Relaxed structures: amorphous SiO2/HfO2 with an oxide layer of 75% Sr and 25% P

Each slab has the added oxide between SiO2 below and HfO2 above. Learned potentials melted, quenched and relaxed it. DFT then relaxed only its middle, for up to 12 steps.

A slab (Hf24O107P2Si24Sr6), relaxed in r2SCAN:
163
Lattice="10.5 0 0 0 10.5 0 0 0 30" pbc="T T F"
O 7.506 3.908 5.412
O 5.923 6.235 5.602
O 10.264 2.8 5.69
Si 8.931 3.667 6.198
O 4.933 3.802 6.245
Si 6.281 4.722 6.173
O 3.517 6.931 6.231
O 5.306 8.948 6.244
O 1.143 0.468 6.32
O 2.437 2.69 6.326
O 4.754 1.205 6.537
O 9.44 5.187 6.508
Si 5.055 7.336 6.468
Si 0.943 2.064 6.605
O 1.452 8.335 6.726
Si 3.985 2.627 6.874
O 1.377 5.684 7.051
Si 2.263 7.018 7.234
Si 4.836 10.209 7.202
Si 1.723 9.815 7.305
O 8.547 2.899 7.581
O 3.308 9.922 7.63
O 6.855 5.044 7.663
Si 10.419 5.594 7.729
O 5.298 7.05 8.055
O 0.447 2.175 8.175
O 3.798 2.827 8.479
O 10.167 6.987 8.506
O 5.816 10.239 8.508
Si 6.586 6.3 8.647
O 7.691 7.498 8.712
O 1.031 9.946 8.726
Si 9.658 3 8.76
O 2.628 7.058 8.814
O 10.247 4.505 8.912
Si 9.083 7.506 9.522
O 5.982 2.529 9.565
O 4.32 5.046 9.643
Si 6.002 0.856 9.719
Si 4.601 3.437 9.743
O 9.545 8.947 9.993
Si 3.064 6.08 10.092
O 7.479 0.46 10.21
O 9.199 2.461 10.178
Si 0.415 9.765 10.171
O 6.637 5.877 10.263
O 4.704 0.572 10.67
O 1.947 5.209 10.782
O 9.106 6.487 10.77
O 10.346 0.566 10.99
O 1.536 9.076 11.104
Si 8.678 0.946 11.189
O 3.994 3.019 11.202
Sr 1.007 3.146 11.2
O 3.54 7.207 11.221
Si 7.712 6.102 11.496
Si 3.837 1.463 11.746
O 2.29 1.265 11.984
Si 2.643 8.293 12.028
O 8.043 1.951 12.288
O 7.912 4.702 12.258
O 8.641 9.984 12.295
O 7.464 7.404 12.469
O 3.635 9.392 12.705
Si 8.171 3.328 13.109
Si 7.655 8.937 13.056
O 6.177 9.54 13.057
O 4.68 1.231 13.158
O 1.764 7.803 13.269
O 9.831 3.259 13.416
Sr 0.543 10.025 13.441
Si 4.781 10.116 13.578
Sr 2.64 5.867 14.252
O 7.296 3.283 14.387
O 8.274 8.92 14.576
O 0.835 1.496 14.816
Si 0.173 2.964 14.77
O 1.019 4.336 15.002
O 4.652 10.103 15.158
Sr 5.564 2.155 15.377
O 3.806 4.268 15.819
O 6.266 6.281 15.882
O 8.802 5.646 15.971
O 1.293 6.868 16.223
O 0.043 9.816 16.206
O 10.002 2.918 16.273
O 7.805 1.062 16.359
Hf 8.445 9.72 16.367
O 2.679 2.144 16.469
P 7.379 5.599 16.586
Hf 0.117 5.139 16.819
P 3.136 3.535 16.948
Hf 0.974 1.029 16.97
O 7.051 4.081 16.959
Sr 4.557 8.666 17.001
O 6.927 8.939 17.379
Hf 8.377 2.595 17.605
O 1.946 4.271 17.687
Hf 0.864 8.13 17.669
O 2.04 9.964 17.792
O 7.563 6.202 18.037
O 4.079 3.351 18.149
O 9.758 1.139 18.342
O 9.529 4.147 18.29
O 9.393 8.956 18.31
O 10.48 6.475 18.389
O 4.643 0.108 18.513
O 1.723 1.783 18.938
O 2.485 7.54 18.886
O 6.983 2.094 19.01
Hf 7.203 7.958 19.117
Sr 5.974 4.597 19.233
O 5.327 7.192 19.339
Hf 2.805 0.181 19.633
Hf 2.558 3.452 19.776
Hf 9.535 10.312 19.776
Hf 5.775 0.862 19.899
Hf 9.474 5.453 19.927
O 8.54 7.205 20.228
O 7.526 9.877 20.228
O 4.016 1.84 20.331
O 3.904 4.909 20.347
Hf 3.613 7.117 20.337
O 0.857 9.794 20.343
O 0.859 4.408 20.418
O 7.919 4.393 20.48
O 4.079 9.259 20.535
O 2.513 5.776 22.046
O 6.01 5.78 22.045
O 9.516 5.776 22.049
O 2.514 0.528 22.062
O 6.014 0.532 22.062
O 9.515 0.527 22.063
O 2.513 3.246 22.247
O 9.518 3.246 22.244
O 6.015 3.251 22.249
O 2.513 8.501 22.253
O 6.015 8.504 22.256
O 9.513 8.501 22.253
Hf 0.766 4.363 22.528
Hf 4.263 4.362 22.527
Hf 7.767 4.362 22.525
Hf 0.764 9.615 22.545
Hf 4.264 9.615 22.544
Hf 7.765 9.616 22.546
Hf 2.514 1.778 23.644
Hf 6.016 1.78 23.644
Hf 9.516 1.78 23.643
Hf 2.513 7.022 23.635
Hf 6.013 7.022 23.635
Hf 9.513 7.024 23.636
O 0.767 0.481 24.021
O 4.265 0.48 24.02
O 7.765 0.483 24.021
O 0.767 5.726 24.005
O 4.262 5.725 24.003
O 7.762 5.728 23.999
O 0.764 2.925 24.062
O 4.263 2.923 24.06
O 7.767 2.925 24.059
O 0.762 8.168 24.066
O 4.262 8.166 24.064
O 7.764 8.168 24.068

A slab (Hf24O107P2Si24Sr6), relaxed in r2SCAN:
163
Lattice="10.5 0 0 0 10.5 0 0 0 29" pbc="T T F"
O 0.204 5.249 5.051
O 2.096 7.242 5.184
O 9.776 2.42 5.306
O 10 7.893 5.406
O 7.37 8.236 5.389
O 7.091 1.838 5.451
O 4.869 7.239 5.52
O 8.949 10.359 5.515
Si 0.604 6.722 5.671
Si 8.625 1.405 5.937
Si 10.411 3.842 5.888
Si 3.409 7.758 6.029
Si 8.78 8.806 5.988
O 4.255 3.054 6.056
O 3.461 9.398 6.053
Si 6.324 7.329 6.242
Si 5.748 2.313 6.339
O 7.015 5.874 6.431
O 1.421 3.504 6.471
O 9.135 4.276 6.8
O 5.224 0.851 6.86
O 2.651 1.291 7.047
Si 2.862 2.906 6.977
Si 3.783 0.12 7.084
O 6.499 3.457 7.211
Si 7.624 4.631 7.255
O 0.657 6.54 7.289
O 3.221 7.095 7.507
O 8.755 1.414 7.581
O 8.639 8.682 7.636
O 6.136 8.044 7.705
Si 1.826 6.92 8.33
O 3.176 3.6 8.436
O 3.758 9.966 8.545
Si 7.291 8.768 8.595
O 7.843 4.937 8.819
O 7.026 10.352 8.843
Si 8.048 1.095 8.988
O 1.674 8.344 9.142
O 1.828 5.651 9.371
O 7.276 2.419 9.493
Si 2.71 9.503 9.669
Si 2.52 4.231 9.77
O 9.199 0.717 10.044
Si 7.886 3.845 10.003
O 7.563 8.107 10.066
O 1.979 0.368 10.163
O 1.641 3.018 10.462
O 9.383 3.636 10.657
O 3.709 4.638 10.794
O 3.611 8.921 10.855
Si 1.603 1.559 11.181
O 7.231 4.139 11.482
Si 9.223 0.635 11.669
Si 7.484 8.517 11.667
O 4.798 0.727 11.882
O 5.972 9.002 11.91
O 0.303 1.016 11.985
O 8.685 9.608 11.963
Si 4.479 9.558 12.073
Si 8.639 3.497 12.161
Si 4.136 4.625 12.336
O 8.421 1.862 12.366
O 2.654 1.718 12.469
O 4.774 3.114 12.613
O 5.208 5.75 12.702
O 7.588 7.216 12.693
P 4.162 1.71 12.887
O 2.869 4.771 13.312
O 9.261 4.205 13.407
O 3.63 9.401 13.388
Si 6.362 6.5 13.675
O 7.215 0.13 14.164
O 4.349 1.443 14.347
O 5.57 7.602 14.484
O 9.792 0.376 14.633
O 7.05 5.399 14.632
Sr 9.336 6.431 14.627
Sr 3.238 7.214 14.637
Si 2.171 4.374 14.825
Sr 1.799 0.309 14.917
O 0.875 5.291 14.93
O 1.879 2.807 14.962
P 8.354 0.159 15.147
Sr 10.001 2.982 15.308
Sr 5.414 9.789 15.55
Sr 5.541 3.689 15.647
O 3.296 4.997 15.829
O 8.273 9.285 15.923
O 8.086 1.488 16.01
O 2.865 9.021 15.987
O 9.32 3.625 17.64
O 9.341 6.95 17.555
O 4.092 0.21 17.711
O 1.545 0.257 17.731
O 4.175 3.402 17.691
O 6.825 3.654 17.722
O 4.11 7.069 17.66
O 6.769 0.013 17.809
O 1.632 3.544 17.82
O 1.629 7.016 17.75
O 6.873 7.038 17.817
O 9.29 0.091 17.906
Hf 2.869 8.798 17.945
Hf 2.919 5.324 17.984
Hf 8.16 8.807 18.041
Hf 8.147 1.778 18.117
Hf 2.898 1.833 18.247
Hf 8.13 5.342 18.205
Hf 0.266 7.05 19.232
Hf 0.247 0.07 19.293
Hf 5.446 0.059 19.315
Hf 5.475 3.546 19.309
Hf 0.246 3.602 19.287
Hf 5.456 7.096 19.255
O 4.353 5.289 19.433
O 4.347 8.833 19.438
O 9.615 1.898 19.527
O 9.608 8.727 19.454
O 9.583 5.334 19.571
O 4.322 1.828 19.685
O 6.862 1.848 19.713
O 1.632 5.324 19.709
O 6.877 8.814 19.736
O 1.598 8.852 19.671
O 1.606 1.829 19.801
O 6.866 5.293 19.771
O 0.466 0.074 21.42
O 5.715 0.073 21.421
O 0.466 3.572 21.417
O 5.715 3.573 21.422
O 0.465 7.079 21.419
O 5.715 7.072 21.419
O 2.994 0.077 21.614
O 8.244 0.07 21.619
O 2.994 3.576 21.616
O 8.242 3.57 21.616
O 2.993 7.078 21.611
O 8.243 7.074 21.617
Hf 1.88 1.826 21.902
Hf 7.128 1.82 21.906
Hf 1.879 5.328 21.899
Hf 7.129 5.322 21.904
Hf 1.877 8.827 21.9
Hf 7.129 8.823 21.905
Hf 4.463 0.074 23.006
Hf 9.716 0.072 23.008
Hf 4.465 3.575 23.007
Hf 9.716 3.571 23.003
Hf 4.463 7.076 23.003
Hf 9.716 7.075 23.005
O 0.511 1.826 23.376
O 3.318 1.827 23.431
O 5.76 1.823 23.379
O 8.569 1.823 23.433
O 0.512 5.327 23.373
O 3.319 5.328 23.426
O 5.762 5.327 23.379
O 8.571 5.322 23.428
O 0.507 8.827 23.375
O 3.312 8.827 23.43
O 5.754 8.823 23.373
O 8.564 8.823 23.438

A slab (Hf24O107P2Si24Sr6), relaxed in r2SCAN:
163
Lattice="10.5 0 0 0 10.5 0 0 0 29" pbc="T T F"
O 5.003 0.852 5.05
O 7.592 0.254 5.059
O 8.409 8.034 5.064
O 2.281 0.068 5.336
O 10.147 10.115 5.285
O 7.334 5.437 5.436
O 4.732 4.597 5.499
O 6.743 2.852 5.605
Si 8.635 9.6 5.587
Si 6.46 1.243 5.719
Si 3.574 0.929 5.848
O 3.147 2.494 5.803
O 2.041 4.934 5.773
O 9.927 5.965 5.869
Si 8.407 6.592 5.895
Si 6.264 4.363 6.054
Si 3.355 4.049 6.188
Si 0.918 10.482 6.234
Si 0.693 5.272 6.64
O 0.814 1.424 6.956
O 8.428 9.501 7.196
O 3.861 0.274 7.323
O 6.341 0.931 7.312
O 0.218 3.897 7.305
O 7.872 6.981 7.387
O 0.94 9.397 7.438
O 5.873 8.886 7.503
O 6.105 4.55 7.686
O 3.555 4.084 7.813
O 1.153 6.205 7.868
Si 7.405 8.448 7.891
Si 0.314 2.493 8.046
Si 5.293 10.36 7.964
O 9.287 2.164 8.44
Si 4.897 4.13 8.727
Si 0.576 9.373 9.021
Si 1.079 6.555 9.443
O 9.821 10.3 9.36
O 1.17 2.539 9.455
O 0.183 7.888 9.479
O 7.553 8.511 9.473
O 5.196 10.498 9.566
Si 9.068 1.165 9.697
O 5.129 2.896 9.744
O 4.717 5.335 9.764
O 7.532 0.921 9.973
O 2.577 6.843 10.043
O 1.807 9.836 9.955
O 5.106 7.799 10.228
O 0.323 5.468 10.357
Si 4.088 6.59 10.521
Si 6.276 0.304 10.728
Si 6.628 8.066 10.711
O 9.725 1.817 11.023
Si 0.769 2.317 11.048
O 7.035 3.979 11.175
Si 5.681 3.076 11.277
O 7.329 6.736 11.281
O 6.551 9.452 11.594
Si 1.83 10.068 11.569
O 1.734 1.212 11.744
O 5.794 1.499 11.748
O 0.793 3.598 12.038
Si 0.228 5.16 11.974
Si 7.566 5.299 11.992
O 4.231 6.288 12.118
O 0.407 9.4 12.218
O 3.1 9.491 12.289
O 4.752 3.748 12.438
O 9.104 5.079 12.379
O 0.981 6.093 12.963
Si 4.938 5.228 13.179
O 6.583 5.408 13.294
Sr 4.393 0.521 13.722
P 10.413 9.59 13.72
O 9.876 0.525 13.826
Sr 2.688 7.525 13.87
O 9.202 8.751 14.202
O 4.262 5.575 14.551
O 1.108 9.277 14.593
O 6.505 10.026 14.716
Sr 0.059 2.642 15.011
O 2.577 1.904 15.245
O 7.937 1.903 15.238
O 3.905 9.212 15.163
Hf 8.319 10.492 15.392
Sr 8.288 6.16 15.683
O 4.944 1.82 15.931
O 6.552 4.505 16.137
O 6.023 7.21 16.173
P 3.546 2.412 16.332
Hf 5.534 9.102 16.251
O 10.13 0.679 16.474
O 3.635 3.903 16.5
O 9.955 4.455 16.503
Hf 4.856 5.635 16.649
Hf 6.74 2.684 16.658
Sr 2.102 10.098 16.668
O 7.367 9.87 17.17
O 3.173 6.466 17.331
O 3.049 1.813 17.658
O 4.255 9.575 17.765
O 8.319 2.325 18.002
O 8.313 5.923 18.095
Hf 9.954 0.932 18.418
O 5.79 2.749 18.428
Hf 9.901 4.596 18.422
O 9.578 9.404 18.483
O 5.258 5.572 18.715
O 0.415 2.821 18.929
O 0.927 5.809 18.938
O 1.242 0.349 19.022
Hf 2.983 5.866 19.194
O 6.157 8.04 19.322
Hf 7.761 9.345 19.31
O 6.207 0.242 19.633
Hf 2.263 2.111 19.552
Hf 7.054 6.099 19.576
Hf 4.629 9.456 19.635
Hf 7.131 2.197 19.669
Sr 0.615 8.3 19.86
O 3.108 3.971 19.995
O 8.204 4.138 20.044
O 8.633 0.683 20.09
O 3.303 7.688 20.058
O 3.506 0.596 20.189
O 8.526 7.585 20.18
O 1.956 2.332 21.749
O 1.952 9.327 21.749
O 7.205 2.335 21.76
O 1.954 5.836 21.753
O 7.201 5.838 21.766
O 7.199 9.331 21.762
O 4.484 5.832 21.947
O 4.485 2.331 21.95
O 9.732 2.333 21.954
O 9.73 5.833 21.954
O 4.481 9.329 21.955
O 9.728 9.329 21.958
Hf 3.372 0.58 22.232
Hf 8.62 0.581 22.244
Hf 3.37 4.081 22.232
Hf 8.618 4.082 22.247
Hf 3.367 7.58 22.235
Hf 8.614 7.581 22.248
Hf 0.71 2.329 23.337
Hf 5.955 2.33 23.344
Hf 0.705 5.83 23.34
Hf 5.949 5.83 23.347
Hf 0.708 9.327 23.339
Hf 5.953 9.329 23.347
O 2.003 0.578 23.703
O 7.25 0.583 23.715
O 2.003 4.077 23.706
O 7.249 4.078 23.721
O 2.003 7.583 23.713
O 7.25 7.585 23.727
O 4.808 0.582 23.766
O 10.063 0.581 23.766
O 4.806 4.083 23.764
O 10.062 4.083 23.768
O 4.806 7.577 23.766
O 10.061 7.578 23.771

A slab (Hf24O107P2Si24Sr6), relaxed in r2SCAN:
163
Lattice="10.5 0 0 0 10.5 0 0 0 30" pbc="T T F"
O 1.678 7.81 5.47
O 2.26 10.498 5.702
O 1.025 2.388 5.912
O 9.948 6.637 5.935
O 1.518 5.007 5.967
O 4.038 8.484 6.122
O 7.526 5.428 6.241
Si 2.509 8.99 6.228
Si 1.042 6.544 6.251
Si 2.102 1.363 6.577
O 3.497 2.172 6.567
O 5.747 3.474 6.642
O 5.216 6.1 6.602
O 5.687 0.768 6.727
Si 0.705 3.779 6.687
O 9.637 4.157 6.66
Si 9.001 5.64 6.789
Si 6.244 4.941 7.088
Si 4.938 7.596 7.13
Si 4.978 2.168 7.182
O 6.199 8.6 7.402
O 2.074 9.091 7.78
O 1.365 6.654 7.85
Si 6.011 10.142 7.869
O 1.629 1.094 8.126
O 0.963 3.523 8.289
O 8.922 6.267 8.281
O 7.383 0.137 8.537
O 4.189 7.248 8.498
O 9.574 1.588 8.586
O 6.573 4.87 8.695
O 4.911 2.234 8.825
Si 1.471 7.997 8.775
Si 0.591 2.062 8.929
O 4.709 10.22 8.894
O 10.448 8.305 9.203
Si 8.236 1.189 9.405
O 7.305 2.51 9.472
Si 5.972 3.392 9.51
Si 8.619 5.915 9.844
O 2.398 7.521 10.072
Si 4.038 7.599 10.087
O 7.344 6.808 10.282
Si 4.552 0.024 10.486
O 0.856 1.979 10.502
O 8.463 4.438 10.512
O 9.88 6.468 10.733
Si 10.087 8.107 10.848
O 8.497 0.79 10.915
O 5.253 3.744 10.89
O 3.162 0.68 10.962
O 4.907 6.559 10.952
O 4.347 8.964 10.964
O 5.828 0.757 11.189
O 8.729 8.812 11.376
Si 2.027 1.705 11.614
Si 6.417 6.646 11.592
O 2.764 3.155 11.704
Si 7.268 1.133 11.924
O 0.755 8.301 11.876
Si 8.201 4.212 12.134
Sr 1.475 5.487 12.071
Si 4.264 3.649 12.272
O 7.593 2.67 12.384
O 6.943 5.33 12.462
O 6.574 7.95 12.555
O 3.875 5.099 12.834
Si 7.946 8.876 12.828
O 1.464 1.062 12.944
O 9.519 4.599 12.92
Sr 2.305 9.326 13.118
O 7.413 10.482 13.082
O 4.896 2.729 13.409
O 8.784 8.374 14.045
O 1.734 6.837 14.107
Sr 5.343 5.057 14.761
Sr 9.662 6.304 14.775
Sr 9.966 1.42 15.223
Sr 5.92 1.265 15.279
O 7.011 3.404 15.339
O 9.492 3.804 15.616
P 2.249 6.965 15.552
O 2.506 8.562 15.629
O 3.547 6.269 15.845
P 8.113 3.997 16.201
O 7.782 5.568 16.233
O 3.996 0.181 16.334
O 7.973 0.733 16.278
O 1.231 0.276 16.352
O 1.055 6.561 16.442
Si 2.587 9.952 16.556
O 8.01 3.6 17.677
O 5.992 1.827 18.033
O 9.829 1.932 18.005
Hf 7.889 0.683 18.208
O 5.814 4.577 18.231
O 5.989 7.052 18.208
O 2.58 9.663 18.161
O 2.634 1.707 18.343
O 2.675 4.542 18.277
O 2.741 7.095 18.346
O 6.158 9.854 18.27
O 9.631 9.879 18.265
O 9.694 5.235 18.375
Hf 7.592 5.717 18.393
Hf 4.438 0.657 18.549
Hf 1.087 5.839 18.54
Hf 0.822 0.72 18.572
Hf 4.334 5.91 18.746
O 8.082 7.388 19.487
Hf 9.555 3.347 19.555
Hf 6.138 3.167 19.691
O 0.713 7.428 19.727
Hf 6.192 8.494 19.71
O 7.921 2.094 19.815
Hf 2.617 3.182 19.801
Hf 2.646 8.456 19.827
Hf 9.584 8.673 19.834
O 4.432 2.087 20.033
O 0.769 2.183 20.002
O 7.756 4.639 20.149
O 0.941 4.648 20.21
O 4.415 7.37 20.17
O 7.851 9.839 20.24
O 0.933 9.925 20.218
O 4.307 9.872 20.155
O 4.322 4.613 20.295
O 2.61 3.477 21.892
O 6.112 3.477 21.894
O 9.612 3.479 21.896
O 2.612 8.727 21.881
O 6.109 8.73 21.882
O 9.612 8.732 21.88
O 2.611 0.753 22.076
O 6.111 0.754 22.08
O 9.611 0.758 22.078
O 2.612 6.001 22.087
O 6.112 6.002 22.085
O 9.612 6.004 22.076
Hf 0.861 4.887 22.376
Hf 4.361 4.887 22.378
Hf 7.862 4.886 22.378
Hf 0.86 10.139 22.363
Hf 4.36 10.137 22.362
Hf 7.861 10.14 22.363
Hf 2.611 2.219 23.472
Hf 6.111 2.219 23.474
Hf 9.612 2.22 23.476
Hf 2.612 7.476 23.468
Hf 6.112 7.476 23.468
Hf 9.612 7.474 23.463
O 0.862 3.513 23.848
O 4.36 3.513 23.847
O 7.86 3.512 23.85
O 0.86 8.765 23.834
O 4.359 8.766 23.835
O 7.858 8.765 23.831
O 0.861 1.07 23.894
O 4.359 1.071 23.892
O 7.861 1.071 23.896
O 0.857 6.325 23.898
O 4.362 6.326 23.901
O 7.865 6.327 23.898

A slab (Hf24O107P2Si24Sr6), relaxed in r2SCAN:
163
Lattice="10.5 0 0 0 10.5 0 0 0 30" pbc="T T F"
O 5.72 2.302 5.527
O 0.426 2.668 5.463
O 3.056 2.138 5.585
O 8.345 2.953 5.615
O 6.562 4.777 6.093
Si 6.883 3.196 6.223
Si 9.728 3.36 6.323
Si 4.426 1.811 6.375
Si 1.737 2.535 6.418
O 10.031 4.957 6.448
O 4.343 6.039 6.417
O 3.531 8.483 6.496
O 1.696 6.511 6.596
O 4.562 0.267 6.752
Si 3.181 6.99 6.997
Si 5.746 5.693 7.142
O 1.871 3.975 7.187
Si 0.891 5.282 7.288
O 1.403 1.349 7.494
O 6.633 6.939 7.63
Si 4.098 9.515 7.619
O 4.299 2.592 7.799
O 6.863 2.815 7.817
O 9.836 2.84 7.877
O 9.449 0.381 8.352
Si 0.095 1.511 8.45
O 5.412 4.876 8.503
O 5.341 8.984 8.508
Si 5.512 3.273 8.618
O 3.284 7.019 8.632
O 7.892 8.933 8.68
O 0.522 5.616 8.826
Si 6.588 8.017 8.834
O 2.936 9.624 8.77
Si 8.581 10.188 9.491
Si 2.638 8.184 9.596
O 0.571 1.855 9.935
O 7.445 0.711 10.046
O 5.641 2.563 10.038
O 1.119 7.72 10.067
Sr 2.247 3.676 10.215
Si 0.217 6.323 10.289
O 6.537 7.431 10.313
O 9.099 6.637 10.621
O 9.737 9.795 10.62
O 4.65 0.465 10.868
O 4.133 5.016 10.926
Si 6.18 1.154 11.022
O 3.466 8.196 10.969
O 0.615 5.182 11.328
Si 7.663 6.923 11.353
O 2.005 0.175 11.553
Si 0.381 10.312 11.672
O 6.887 5.544 11.889
Si 3.561 0.388 12.047
Si 5.163 5.393 12.021
O 6.664 10.33 12.195
O 6.404 2.264 12.283
Sr 9.115 3.665 12.329
O 10.159 1.083 12.427
Si 3.696 8.035 12.542
O 7.805 7.953 12.591
O 0.424 9.016 12.74
O 4.858 6.903 12.752
O 3.81 1.802 12.886
O 3.899 9.6 13.062
Si 5.212 2.661 13.337
O 5.104 4.316 13.28
Si 7.299 9.392 13.293
O 2.454 7.496 13.421
Si 0.992 8.012 13.865
Si 9.608 0.917 13.954
O 8.659 10.083 14.039
O 0.213 6.628 14.217
O 8.803 5.021 14.347
O 8.925 2.256 14.385
O 6.385 8.985 14.57
O 0.589 0.672 14.719
Sr 6.464 6.388 14.674
O 5.539 2.266 14.828
P 9.55 6.073 15.172
O 1.073 8.813 15.312
O 8.624 7.247 15.369
Sr 4.773 0.174 15.605
P 0.997 10.263 15.912
Sr 7.433 3.072 16.183
Sr 8.102 9.203 16.413
O 2.34 0.128 16.483
O 10.112 5.543 16.478
O 6.425 5.281 16.688
O 10.264 10.325 16.826
O 6.781 0.664 16.964
O 8.215 6.855 18.423
O 4.549 1.489 18.529
O 8.269 4.176 18.455
O 1.265 6.717 18.55
O 4.587 6.756 18.492
O 4.65 9.487 18.477
O 1.21 1.448 18.645
O 1.234 4.244 18.601
O 4.602 4.251 18.626
Hf 6.357 5.589 18.596
Hf 9.975 5.615 18.681
O 1.277 9.428 18.738
O 8.235 9.751 18.75
Hf 6.24 0.281 18.813
Hf 10.14 0.141 18.961
Hf 2.903 0.32 18.967
Hf 2.941 5.552 18.996
O 9.67 1.812 19.985
O 6.609 1.879 19.961
Hf 1.151 2.928 20.07
Hf 4.68 2.917 20.072
Hf 4.699 8.137 20.072
Hf 8.159 8.133 20.088
Hf 8.175 3.177 20.176
O 9.918 7.009 20.243
O 6.439 7.058 20.209
Hf 1.214 8.037 20.158
O 2.926 1.794 20.397
O 2.973 6.976 20.447
O 6.439 4.351 20.528
O 9.95 4.352 20.529
O 6.375 9.552 20.548
O 2.918 4.286 20.592
O 10.016 9.518 20.613
O 3.02 9.552 20.577
O 8.204 3.148 22.246
O 1.194 3.151 22.246
O 4.696 3.151 22.242
O 1.194 8.402 22.235
O 4.695 8.403 22.236
O 8.199 8.398 22.238
O 1.194 0.429 22.429
O 4.698 0.429 22.432
O 8.197 0.425 22.427
O 1.192 5.676 22.438
O 4.694 5.675 22.439
O 8.196 5.675 22.438
Hf 2.942 4.561 22.728
Hf 6.444 4.563 22.73
Hf 9.944 4.558 22.733
Hf 2.944 9.814 22.716
Hf 6.446 9.812 22.719
Hf 9.945 9.808 22.715
Hf 1.194 1.893 23.825
Hf 4.697 1.897 23.824
Hf 8.197 1.891 23.825
Hf 1.193 7.15 23.821
Hf 8.195 7.148 23.824
Hf 4.692 7.151 23.822
O 2.945 0.747 24.244
O 6.449 0.747 24.248
O 9.943 0.742 24.245
O 2.946 3.188 24.199
O 6.444 3.189 24.199
O 9.945 3.185 24.207
O 2.941 8.442 24.188
O 6.441 8.443 24.194
O 9.945 8.44 24.194
O 2.942 6.001 24.252
O 6.444 6.003 24.251
O 9.942 5.999 24.255

A slab (Hf24O107P2Si24Sr6), relaxed in r2SCAN:
163
Lattice="10.5 0 0 0 10.5 0 0 0 30" pbc="T T F"
O 8.34 2.939 5.434
O 9.342 5.638 5.674
O 2.795 9.296 5.864
O 4.373 0.968 6.022
O 0.444 3.66 6.032
O 0.24 7.899 5.998
Si 9.357 4.074 6.12
O 2.63 5.498 6.139
O 7.881 7.636 6.395
O 5.598 9.187 6.444
Si 9.432 7.019 6.541
O 2.979 3.093 6.639
O 5.832 3.13 6.563
Si 4.148 9.952 6.57
O 5.072 6.774 6.732
Si 1.552 8.604 6.737
Si 7.42 2.819 6.843
Si 1.805 4.212 6.764
Si 4.413 2.364 6.871
Si 6.339 7.835 7.009
Si 3.541 6.37 7.187
O 8.438 3.956 7.518
O 2.469 7.542 7.602
O 0.802 9.751 7.601
O 7.462 1.465 7.776
O 9.897 6.681 8.081
O 1.189 4.68 8.221
O 3.784 10.035 8.162
O 4.423 2.023 8.459
O 3.766 5.393 8.462
O 6.7 7.83 8.586
Si 0.62 0.262 8.84
O 9.77 1.144 8.826
O 1.883 1.278 8.841
Si 3.447 0.871 9.024
Si 0.252 5.694 9.082
Si 8.202 1.289 9.23
O 5.86 5.668 9.894
O 9.655 4.877 9.96
Si 4.256 5.343 10.037
Si 6.573 7.117 10.031
O 7.817 2.619 10.056
O 7.825 0.04 10.233
O 1.109 6.503 10.229
O 0.613 9.855 10.172
O 3.79 0.637 10.542
O 3.95 3.815 10.573
O 7.964 6.758 10.81
O 5.761 8.279 10.812
O 3.779 6.312 11.224
Si 8.898 5.487 11.257
Si 7.474 2.867 11.613
Si 0.607 9.774 11.772
Si 8.055 0.006 11.857
Si 0.972 6.702 11.856
O 5.925 2.87 11.973
O 8.114 4.291 12.025
Si 3.412 0.543 12.085
Si 4.404 3.365 12.066
O 1.869 0.129 12.327
O 10.025 6.068 12.268
O 0.902 8.279 12.256
Si 5.52 8.744 12.334
O 9.565 10.036 12.268
O 7.972 1.531 12.41
O 7.044 9.458 12.645
O 4.464 9.944 12.605
O 3.606 2.055 12.702
O 2.09 6.243 12.915
Si 3.789 6.187 13.037
O 4.306 4.603 13.069
O 4.971 7.456 13.134
O 0.526 1.929 13.973
Sr 8.624 8.964 14.727
O 3.612 6.282 14.773
O 0.387 10.071 14.945
P 10.433 1.052 15.025
Sr 1.929 8.211 15.02
O 8.902 0.944 15.208
O 3.596 10.077 15.305
Sr 2.842 2.051 15.359
O 6.133 10.437 15.511
O 10.332 7.308 15.633
Sr 6.96 2.404 15.798
O 7.593 7.019 15.763
O 4.735 3.578 15.947
O 9.379 4.043 16.083
P 4.817 10.17 16.214
O 1.979 4.132 16.349
O 0.5 1.582 16.421
Hf 3.734 5.138 16.391
Hf 9.25 5.981 16.483
O 4.947 8.811 17.007
O 4.488 0.848 17.195
Hf 0.364 3.496 17.335
O 5.125 6.214 17.52
Hf 6.711 7.479 17.456
O 7.627 1.897 17.929
Sr 9.439 0.303 17.952
O 10.446 5.421 18.089
O 2.766 6.142 18.199
O 7.722 9.086 18.151
O 8.044 6.177 18.251
O 2.431 9.107 18.401
O 2.3 2.432 18.607
Hf 3.888 7.772 18.595
O 10.013 2.497 18.931
Hf 4.248 1.443 19.172
O 5.752 7.722 19.475
O 5.631 2.811 19.592
O 5.422 10.449 19.676
Hf 7.612 2.37 19.764
Hf 9.361 5.92 19.849
O 0.406 0.226 19.931
Hf 1.947 5.656 20.034
O 0.492 7.31 20.04
Hf 6.993 9.292 20.046
Hf 1.132 2.155 20.142
Hf 1.468 9.108 20.13
Sr 5.695 5.244 20.167
O 8.202 4.261 20.433
O 0.504 4.369 20.36
O 8.155 0.539 20.452
O 2.916 0.723 20.549
O 3.109 7.565 20.502
O 3.318 4.342 20.579
O 8.341 7.584 20.566
O 1.815 2.367 22.18
O 7.066 2.366 22.17
O 1.816 5.866 22.181
O 7.067 5.866 22.17
O 1.815 9.368 22.181
O 7.066 9.368 22.171
O 4.34 2.362 22.376
O 9.593 2.364 22.371
O 4.341 5.861 22.374
O 9.594 5.864 22.369
O 4.34 9.362 22.376
O 9.592 9.362 22.372
Hf 3.227 0.613 22.668
Hf 8.48 0.613 22.656
Hf 3.227 4.112 22.667
Hf 8.479 4.113 22.655
Hf 3.229 7.612 22.666
Hf 8.48 7.612 22.655
Hf 0.562 2.362 23.763
Hf 5.817 2.361 23.757
Hf 0.562 5.862 23.763
Hf 5.816 5.861 23.756
Hf 0.563 9.361 23.763
Hf 5.817 9.361 23.758
O 1.857 0.616 24.14
O 7.11 0.615 24.128
O 1.857 4.112 24.139
O 7.109 4.114 24.126
O 1.857 7.615 24.137
O 7.109 7.614 24.125
O 4.67 0.611 24.189
O 9.916 0.612 24.183
O 4.669 4.112 24.188
O 9.915 4.114 24.185
O 4.669 7.611 24.188
O 9.915 7.611 24.185
